Relaxed point defects in Hg2ZnSe3 (Cc)

Each is one defect in a periodic cell, named by the atoms that it adds and removes. Nearby atoms may have rearranged, and its site needn't be the most stable one. Unless it was free, the lattice is the bulk crystal's, which may come from another functional.

One interstitial Se atom (Hg16Se25Zn8), loosely relaxed in r2SCAN+rVV10:
49
Lattice="-6.0222 6.3553 6.8754 -6.0222 -6.3553 6.8754 8.5578 6.3553 6.8797" pbc="T T T"
Se 0.08 1.088 2.655
Hg -1.184 -1.11 3.354
Se -4.872 0.897 6.003
Se -1.4 3.309 5.981
Se -4.838 -3.049 6.059
Se -1.092 -0.998 6.061
Se -4.74 5.384 6.056
Se 2.56 5.308 6.152
Zn -2.428 5.35 6.75
Hg -5.824 3.177 6.902
Hg 1.018 3.325 6.863
Zn -5.91 -1.087 6.97
Hg -2.391 1.072 7.024
Se 2.272 1.039 7.135
Zn 4.816 5.374 7.052
Se -2.355 5.438 9.161
Se -2.474 -3.251 9.358
Se -6.01 -0.883 9.402
Se 4.821 5.459 9.48
Se -6.068 2.99 9.56
Se 1.111 2.98 9.643
Se 1.363 7.426 9.612
Se -2.299 1.178 9.66
Zn -3.601 7.437 10.026
Hg -7.23 -3.058 10.179
Hg 3.672 3.184 10.238
Hg -3.509 -1.055 10.353
Zn -7.226 0.999 10.386
Hg -3.562 3.443 10.374
Hg 0.075 5.264 10.365
Zn 3.654 7.378 10.444
Zn -0.01 0.991 10.486
Hg -0.136 9.39 10.538
Se -2.644 6.717 12.068
Se -7.163 0.877 12.806
Se -0.071 0.941 12.932
Se -3.744 3.49 13.057
Se 0.373 5.099 13.053
Se 0.114 9.839 13.127
Hg -8.303 3.111 13.549
Hg 2.448 1.146 13.739
Hg -4.681 1.181 13.794
Hg -1.245 3.147 13.836
Hg -0.451 7.427 13.802
Zn -5.017 5.34 14.105
Se -1.245 3.02 16.488
Se -5.001 5.293 16.544
Se -0.945 7.397 16.456
Hg -2.424 5.314 17.111

One interstitial Se atom (Hg16Se25Zn8, charge +2), loosely relaxed in r2SCAN+rVV10:
49
Lattice="-6.0222 6.3553 6.8754 -6.0222 -6.3553 6.8754 8.5578 6.3553 6.8797" pbc="T T T"
Se 0.194 1.009 2.63
Hg -1.13 -1.102 3.443
Se -5.136 1.015 5.917
Se -1.293 3.395 5.918
Se -4.951 -2.946 6.058
Se -1.144 -1.072 6.128
Se -4.736 5.273 6.101
Se 2.539 5.576 6.078
Hg -2.641 1.012 6.422
Hg 1.979 3.156 6.385
Hg -5.957 -5.25 6.812
Hg -2.46 -3.25 6.899
Zn -2.455 5.312 6.923
Hg -6.132 3.263 7.014
Zn 4.83 5.45 6.96
Se -0.554 2.413 8.113
Se -6.033 -0.849 9.376
Se -2.338 5.398 9.361
Se 4.902 5.562 9.403
Se -2.387 -3.421 9.549
Se -2.267 1.072 9.571
Se -6.073 2.973 9.618
Se 1.381 2.992 9.616
Se 1.339 7.473 9.572
Hg -7.117 -3.154 9.986
Hg -3.55 -1.22 10.262
Hg 4.127 3.28 10.345
Hg 0.176 5.239 10.332
Zn -3.54 7.278 10.309
Zn 3.624 7.403 10.349
Zn -7.276 1.005 10.382
Hg -3.53 3.285 10.37
Zn 0.078 0.992 10.567
Se -7.37 0.903 12.814
Se -3.516 7.105 12.779
Se 0.031 0.991 12.951
Se -3.731 3.436 13.021
Se 0.175 5.216 12.997
Se -0.075 9.809 13.014
Hg -0.933 7.446 13.691
Hg -5.008 1.29 13.849
Hg -1.243 3.149 13.824
Zn 2.454 5.365 13.805
Zn -4.911 5.426 13.89
Se -4.798 5.515 16.319
Se -0.975 7.381 16.379
Se -1.168 3.011 16.48
Hg -5.89 3.321 17.244
Hg -2.302 5.26 17.194

One interstitial Se atom (Hg16Se25Zn8, charge -1, atomic moments summing to 0.7 μB), loosely relaxed in r2SCAN+rVV10:
49
Lattice="-6.0222 6.3553 6.8754 -6.0222 -6.3553 6.8754 8.5578 6.3553 6.8797" pbc="T T T"
Se 0.181 1.067 2.635
Hg -1.282 -0.976 3.369
Se -4.967 0.809 5.678
Se -0.933 3.462 5.896
Se -4.783 5.305 5.954
Se 2.69 5.338 6.003
Se -4.808 -2.91 6.108
Se -1.063 -1.073 6.093
Hg -5.812 -5.198 6.826
Hg -2.115 1.102 6.823
Hg 1.48 3.188 6.888
Zn 4.949 5.382 6.873
Zn -2.523 5.057 7.024
Se -3.626 2.931 7.858
Se -6.075 -0.72 9.256
Se 4.806 5.474 9.294
Se 1.316 7.499 9.391
Se -2.51 -3.273 9.535
Se 1.258 3.034 9.549
Se -2.324 5.602 9.489
Se -6.377 3.026 9.729
Se -2.022 1.079 9.814
Hg -6.973 -3.009 10.161
Hg -3.594 -0.944 10.15
Zn 3.582 7.376 10.196
Hg 3.788 3.27 10.337
Hg 0.171 5.319 10.315
Zn -7.416 1.006 10.441
Zn -3.573 7.428 10.412
Zn 0.26 1.002 10.458
Hg -3.616 3.349 10.482
Se -3.559 7.266 12.846
Se -7.377 0.732 12.861
Se 0.202 0.899 12.886
Se 0.001 9.696 12.933
Se 0.151 5.194 12.978
Se -3.692 3.331 13.058
Hg -4.864 0.981 13.598
Hg -8.269 3.024 13.742
Hg -1.128 3 13.736
Zn 2.456 5.402 13.679
Hg -1.034 7.405 13.734
Zn -4.793 5.398 13.782
Hg 2.442 9.351 13.774
Se -4.767 5.439 16.222
Se -1.051 2.919 16.389
Se -1.089 7.389 16.396
Hg -5.993 3.28 17.128
Hg -2.26 5.119 17.054

One interstitial Se atom (Hg16Se25Zn8, charge +1, atomic moments summing to 0.7 μB), loosely relaxed in r2SCAN+rVV10:
49
Lattice="-6.0222 6.3553 6.8754 -6.0222 -6.3553 6.8754 8.5578 6.3553 6.8797" pbc="T T T"
Se 0.106 1.173 2.634
Hg -1.039 -1.067 3.395
Hg -1.479 2.957 3.756
Se -4.881 1.046 5.733
Se -4.912 -3.004 5.845
Se -1.075 -1.075 6.081
Se -4.752 5.31 6.127
Se 2.588 5.312 6.251
Se -1.361 3.273 6.356
Hg 1.243 3.105 6.82
Hg -2.482 -3.138 6.933
Hg -2.524 0.933 6.945
Zn -2.463 5.373 6.933
Zn 4.91 5.381 6.968
Se -5.091 -1.419 8.535
Se -2.515 5.455 9.376
Se 4.989 5.504 9.381
Se 1.414 7.333 9.436
Se -6.086 2.958 9.534
Se 1.18 3.045 9.507
Se -2.273 1.07 9.598
Hg 3.756 3.285 10.026
Hg -0.024 5.267 10.235
Zn 3.71 7.405 10.178
Zn 0.05 1.069 10.321
Zn -7.425 1.15 10.416
Hg -3.569 3.25 10.372
Zn -3.638 7.391 10.363
Se -6.207 -0.942 10.483
Hg -2.836 -1.27 10.604
Se 0.052 0.888 12.769
Se -3.653 7.272 12.796
Se -7.378 0.992 12.895
Se 0.111 5.327 12.907
Se 0.024 9.789 12.9
Se -3.623 3.396 13.007
Zn 2.438 5.464 13.302
Hg -4.847 1.163 13.622
Hg -1.126 7.555 13.567
Hg 2.539 1.17 13.706
Hg -1.042 3.072 13.657
Zn -4.817 5.367 13.8
Hg 2.511 9.478 13.772
Se -4.774 5.53 16.234
Se -1.244 3.091 16.311
Se -1.024 7.431 16.272
Se -8.223 2.826 16.426
Hg -5.607 3.219 17.126
Hg -2.29 5.348 17.247
